Relaxed crystal structures

RbSb (P212121), relaxed in HSE06:
{"group": "P2_12_12_1", "cell": {"a": 7.249, "b": 7.477, "c": 12.939}, "sites": [["Rb", "4a", 0.097, 0.1016, 0.4188], ["Rb", "4a", 0.1684, 0.3477, 0.7896], ["Sb", "4a", 0.0931, 0.5567, 0.5343], ["Sb", "4a", 0.1692, 0.1746, 0.1169]]}

NaAs (P212121), relaxed in HSE06:
{"group": "P2_12_12_1", "cell": {"a": 5.917, "b": 6.264, "c": 10.498}, "sites": [["Na", "4a", 0.1145, 0.1019, 0.422], ["Na", "4a", 0.1517, 0.3378, 0.7934], ["As", "4a", 0.1166, 0.5397, 0.5392], ["As", "4a", 0.1512, 0.1699, 0.1251]]}

LuAgSe2 (P212121), relaxed in HSE06:
{"group": "P2_12_12_1", "cell": {"a": 4.171, "b": 6.845, "c": 13.592}, "sites": [["Ag", "4a", 0.0072, 0.2064, 0.3778], ["Lu", "4a", 0.2312, 0.7111, 0.3711], ["Se", "4a", 0.2308, 0.5865, 0.7266], ["Se", "4a", 0.2344, 0.9817, 0.5282]]}

KP (P212121), relaxed in HSE06:
{"group": "P2_12_12_1", "cell": {"a": 6.017, "b": 6.585, "c": 11.406}, "sites": [["K", "4a", 0.1021, 0.1171, 0.4159], ["K", "4a", 0.1645, 0.3571, 0.784], ["P", "4a", 0.0946, 0.5825, 0.5295], ["P", "4a", 0.1648, 0.188, 0.1]]}

CsSb (P212121), relaxed in HSE06:
{"group": "P2_12_12_1", "cell": {"a": 7.431, "b": 7.783, "c": 13.474}, "sites": [["Cs", "4a", 0.0952, 0.1043, 0.4178], ["Cs", "4a", 0.1711, 0.3443, 0.7863], ["Sb", "4a", 0.0905, 0.567, 0.5311], ["Sb", "4a", 0.1721, 0.1789, 0.1112]]}

RbAs (P212121), relaxed in HSE06:
{"group": "P2_12_12_1", "cell": {"a": 6.604, "b": 7.041, "c": 12.209}, "sites": [["Rb", "4a", 0.0983, 0.11, 0.4174], ["Rb", "4a", 0.1678, 0.3547, 0.787], ["As", "4a", 0.0909, 0.5758, 0.531], ["As", "4a", 0.1688, 0.1842, 0.1046]]}

KAs (P212121), relaxed in HSE06:
{"group": "P2_12_12_1", "cell": {"a": 6.443, "b": 6.769, "c": 11.688}, "sites": [["K", "4a", 0.0998, 0.107, 0.418], ["K", "4a", 0.1662, 0.3532, 0.7885], ["As", "4a", 0.0932, 0.5662, 0.5327], ["As", "4a", 0.1675, 0.1809, 0.1104]]}

AgHgSI (P212121), relaxed in HSE06:
{"group": "P2_12_12_1", "cell": {"a": 7.22, "b": 7.842, "c": 8.832}, "sites": [["Ag", "4a", 0.0887, 0.1723, 0.3912], ["Hg", "4a", 0.2366, 0.7332, 0.4954], ["S", "4a", 0.0092, 0.3535, 0.1449], ["I", "4a", -0.0108, 0.3776, 0.6364]]}

AgScSe2 (P212121), relaxed in HSE06:
{"group": "P2_12_12_1", "cell": {"a": 3.998, "b": 6.804, "c": 13.192}, "sites": [["Ag", "4a", 0.0189, 0.2123, 0.3819], ["Sc", "4a", 0.2264, 0.7193, 0.3693], ["Se", "4a", 0.2256, 0.5783, 0.7257], ["Se", "4a", 0.2308, 0.9679, 0.5312]]}

Hg(OH)F (P212121), relaxed in HSE06:
{"group": "P2_12_12_1", "cell": {"a": 4.978, "b": 6.26, "c": 6.93}, "sites": [["Hg", "4a", 0.2499, -0.0067, 0.132], ["O", "4a", 0.0428, 0.9208, 0.3837], ["H", "4a", 0.1353, 0.4984, 0.1165], ["F", "4a", 0.1023, 0.3913, 0.618]]}

PN2H (P212121), relaxed in HSE06:
{"group": "P2_12_12_1", "cell": {"a": 4.705, "b": 4.73, "c": 7.03}, "sites": [["P", "4a", 0.0241, 0.2398, 0.3846], ["N", "4a", 0.1422, 0.483, 0.2332], ["N", "4a", 0.2036, 0.8922, 0.9842], ["H", "4a", 0.1516, 0.5416, 0.6926]]}
